Relaxed structures from a DFT study of BF3 adsorbed on bare Co(0001)

They can include metastable forms and reference structures, such as a clean host or a free molecule. Learned potentials proposed many of the starting structures, and made any amorphous part.

A slab (BCo64F3, net moment 115.3 μB), relaxed in r2SCAN+rVV10 with the first 32 atoms held:
68
Lattice="9.8533 0 0 -4.9267 8.5332 0 0 0 23" pbc="T T F"
Co 0 1.422 5
Co 2.463 1.422 5
Co 4.927 1.422 5
Co 7.39 1.422 5
Co -1.232 3.555 5
Co 1.232 3.555 5
Co 3.695 3.555 5
Co 6.158 3.555 5
Co -2.463 5.689 5
Co 0 5.689 5
Co 2.463 5.689 5
Co 4.927 5.689 5
Co -3.695 7.822 5
Co -1.232 7.822 5
Co 1.232 7.822 5
Co 3.695 7.822 5
Co 1.232 0.711 7.001
Co 3.695 0.711 7.001
Co 6.158 0.711 7.001
Co 8.622 0.711 7.001
Co 0 2.844 7.001
Co 2.463 2.844 7.001
Co 4.927 2.844 7.001
Co 7.39 2.844 7.001
Co -1.232 4.978 7.001
Co 1.232 4.978 7.001
Co 3.695 4.978 7.001
Co 6.158 4.978 7.001
Co -2.463 7.111 7.001
Co 0 7.111 7.001
Co 2.463 7.111 7.001
Co 4.927 7.111 7.001
Co -0.04 1.445 9.063
Co 2.422 1.445 9.063
Co 4.886 1.445 9.061
Co 7.35 1.445 9.061
Co -1.272 3.579 9.061
Co 1.191 3.579 9.061
Co 3.654 3.579 9.061
Co 6.118 3.579 9.061
Co -2.504 5.713 9.063
Co -0.04 5.712 9.061
Co 2.422 5.712 9.061
Co 4.886 5.713 9.063
Co -3.736 7.846 9.065
Co -1.273 7.845 9.063
Co 1.191 7.846 9.061
Co 3.655 7.845 9.063
Co 1.198 0.734 10.994
Co 3.664 0.732 10.986
Co 6.125 0.731 10.989
Co 8.586 0.732 10.986
Co -0.034 2.864 10.987
Co 2.43 2.865 10.987
Co 4.893 2.864 10.988
Co 7.356 2.864 10.989
Co -1.265 4.996 10.987
Co 1.198 4.997 10.988
Co 3.661 4.996 10.987
Co 6.125 4.994 10.986
Co -2.494 7.128 10.994
Co -0.033 7.131 10.987
Co 2.429 7.131 10.987
Co 4.89 7.129 10.994
F 1.204 0.624 14.026
F -2.586 7.181 14.028
F 4.988 7.185 14.023
B -3.724 7.841 13.985

A slab (BCo64F3, net moment 115.3 μB), relaxed in r2SCAN+rVV10 with the first 32 atoms held:
68
Lattice="9.8533 0 0 -4.9267 8.5332 0 0 0 23" pbc="T T F"
Co 0 1.422 5
Co 2.463 1.422 5
Co 4.927 1.422 5
Co 7.39 1.422 5
Co -1.232 3.555 5
Co 1.232 3.555 5
Co 3.695 3.555 5
Co 6.158 3.555 5
Co -2.463 5.689 5
Co 0 5.689 5
Co 2.463 5.689 5
Co 4.927 5.689 5
Co -3.695 7.822 5
Co -1.232 7.822 5
Co 1.232 7.822 5
Co 3.695 7.822 5
Co 1.232 0.711 7.001
Co 3.695 0.711 7.001
Co 6.158 0.711 7.001
Co 8.622 0.711 7.001
Co 0 2.844 7.001
Co 2.463 2.844 7.001
Co 4.927 2.844 7.001
Co 7.39 2.844 7.001
Co -1.232 4.978 7.001
Co 1.232 4.978 7.001
Co 3.695 4.978 7.001
Co 6.158 4.978 7.001
Co -2.463 7.111 7.001
Co 0 7.111 7.001
Co 2.463 7.111 7.001
Co 4.927 7.111 7.001
Co -0.04 1.446 9.062
Co 2.423 1.446 9.062
Co 4.886 1.446 9.061
Co 7.349 1.446 9.062
Co -1.272 3.579 9.062
Co 1.191 3.579 9.061
Co 3.654 3.579 9.062
Co 6.118 3.579 9.061
Co -2.503 5.713 9.063
Co -0.041 5.713 9.063
Co 2.423 5.712 9.062
Co 4.886 5.712 9.062
Co -3.736 7.846 9.062
Co -1.272 7.845 9.064
Co 1.191 7.846 9.062
Co 3.655 7.845 9.062
Co 1.197 0.731 10.988
Co 3.661 0.733 10.988
Co 6.125 0.731 10.988
Co 8.588 0.731 10.988
Co -0.034 2.863 10.988
Co 2.429 2.864 10.989
Co 4.893 2.864 10.989
Co 7.356 2.863 10.988
Co -1.265 4.995 10.992
Co 1.2 4.996 10.988
Co 3.661 4.997 10.989
Co 6.123 4.996 10.988
Co -2.499 7.132 10.991
Co -0.032 7.132 10.992
Co 2.43 7.131 10.988
Co 4.892 7.131 10.988
B -1.265 6.425 14.049
F -1.25 5.11 14.088
F -2.413 7.069 14.08
F -0.135 7.097 14.081

A slab (BCo64F3, net moment 103.8 μB), relaxed in rev-vdW-DF2 with the first 32 atoms held:
68
Lattice="9.8918 0 0 -4.9459 8.5665 0 0 0 23.0897" pbc="T T F"
Co 0 1.428 5.019
Co 2.473 1.428 5.019
Co 4.946 1.428 5.019
Co 7.419 1.428 5.019
Co -1.237 3.569 5.019
Co 1.237 3.569 5.019
Co 3.709 3.569 5.019
Co 6.182 3.569 5.019
Co -2.473 5.711 5.019
Co 0 5.711 5.019
Co 2.473 5.711 5.019
Co 4.946 5.711 5.019
Co -3.709 7.853 5.019
Co -1.237 7.853 5.019
Co 1.237 7.853 5.019
Co 3.709 7.853 5.019
Co 1.237 0.714 7.028
Co 3.709 0.714 7.028
Co 6.182 0.714 7.028
Co 8.656 0.714 7.028
Co 0 2.855 7.028
Co 2.473 2.855 7.028
Co 4.946 2.855 7.028
Co 7.419 2.855 7.028
Co -1.237 4.997 7.028
Co 1.237 4.997 7.028
Co 3.709 4.997 7.028
Co 6.182 4.997 7.028
Co -2.473 7.139 7.028
Co 0 7.139 7.028
Co 2.473 7.139 7.028
Co 4.946 7.139 7.028
Co 0.011 1.421 9.069
Co 2.485 1.421 9.069
Co 4.957 1.421 9.07
Co 7.43 1.421 9.07
Co -1.225 3.563 9.07
Co 1.248 3.563 9.07
Co 3.721 3.563 9.07
Co 6.194 3.563 9.07
Co -2.462 5.704 9.069
Co 0.011 5.704 9.07
Co 2.484 5.704 9.07
Co 4.957 5.704 9.069
Co -3.698 7.846 9.071
Co -1.225 7.846 9.069
Co 1.248 7.846 9.071
Co 3.721 7.846 9.069
Co 1.246 0.709 11.014
Co 3.719 0.708 11.015
Co 6.192 0.708 11.015
Co 8.665 0.708 11.014
Co 0.009 2.85 11.014
Co 2.482 2.85 11.014
Co 4.955 2.85 11.015
Co 7.428 2.85 11.015
Co -1.227 4.992 11.014
Co 1.246 4.992 11.014
Co 3.719 4.992 11.014
Co 6.192 4.992 11.015
Co -2.463 7.133 11.013
Co 0.009 7.133 11.014
Co 2.483 7.133 11.014
Co 4.955 7.133 11.014
F 1.237 0.61 14.333
F 5.036 7.19 14.329
B -3.708 7.852 14.316
F -2.562 7.189 14.354

A slab (BCo64F3, net moment 105.9 μB), relaxed in vdW-DF2 with the first 32 atoms held:
68
Lattice="10.2031 0 0 -5.1016 8.8362 0 0 0 23.8165" pbc="T T F"
Co 0 1.472 5.178
Co 2.55 1.472 5.178
Co 5.102 1.472 5.178
Co 7.652 1.472 5.178
Co -1.276 3.681 5.178
Co 1.276 3.681 5.178
Co 3.826 3.681 5.178
Co 6.377 3.681 5.178
Co -2.55 5.891 5.178
Co 0 5.891 5.178
Co 2.55 5.891 5.178
Co 5.102 5.891 5.178
Co -3.826 8.1 5.178
Co -1.276 8.1 5.178
Co 1.276 8.1 5.178
Co 3.826 8.1 5.178
Co 1.276 0.736 7.25
Co 3.826 0.736 7.25
Co 6.377 0.736 7.25
Co 8.928 0.736 7.25
Co 0 2.945 7.25
Co 2.55 2.945 7.25
Co 5.102 2.945 7.25
Co 7.652 2.945 7.25
Co -1.276 5.155 7.25
Co 1.276 5.155 7.25
Co 3.826 5.155 7.25
Co 6.377 5.155 7.25
Co -2.55 7.363 7.25
Co 0 7.363 7.25
Co 2.55 7.363 7.25
Co 5.102 7.363 7.25
Co 0.012 1.466 9.359
Co 2.563 1.466 9.359
Co 5.114 1.466 9.36
Co 7.664 1.466 9.36
Co -1.263 3.675 9.36
Co 1.287 3.675 9.36
Co 3.838 3.675 9.36
Co 6.389 3.674 9.36
Co -2.539 5.883 9.359
Co 0.012 5.883 9.36
Co 2.563 5.884 9.36
Co 5.114 5.883 9.359
Co -3.814 8.093 9.359
Co -1.263 8.093 9.359
Co 1.287 8.092 9.36
Co 3.838 8.093 9.358
Co 1.284 0.731 11.358
Co 3.835 0.731 11.361
Co 6.386 0.731 11.361
Co 8.937 0.731 11.36
Co 0.009 2.939 11.361
Co 2.56 2.939 11.361
Co 5.111 2.94 11.361
Co 7.661 2.94 11.361
Co -1.267 5.149 11.361
Co 1.284 5.149 11.361
Co 3.836 5.149 11.361
Co 6.386 5.149 11.36
Co -2.542 7.358 11.358
Co 0.008 7.358 11.361
Co 2.56 7.358 11.361
Co 5.11 7.358 11.358
B -3.835 8.086 14.841
F 1.263 0.581 14.854
F -2.68 7.424 14.857
F 5.217 7.418 14.85

The free adsorbate (BF3), relaxed in rev-vdW-DF2:
4
BF3
B 0 0 0
F -0.379 0.364 -1.212
F -0.878 -0.024 0.988
F 1.257 -0.34 0.224

The free adsorbate (BF3), relaxed in vdW-DF2:
4
BF3
B -0.001 0 0
F -0.381 0.366 -1.219
F -0.882 -0.024 0.994
F 1.264 -0.342 0.225
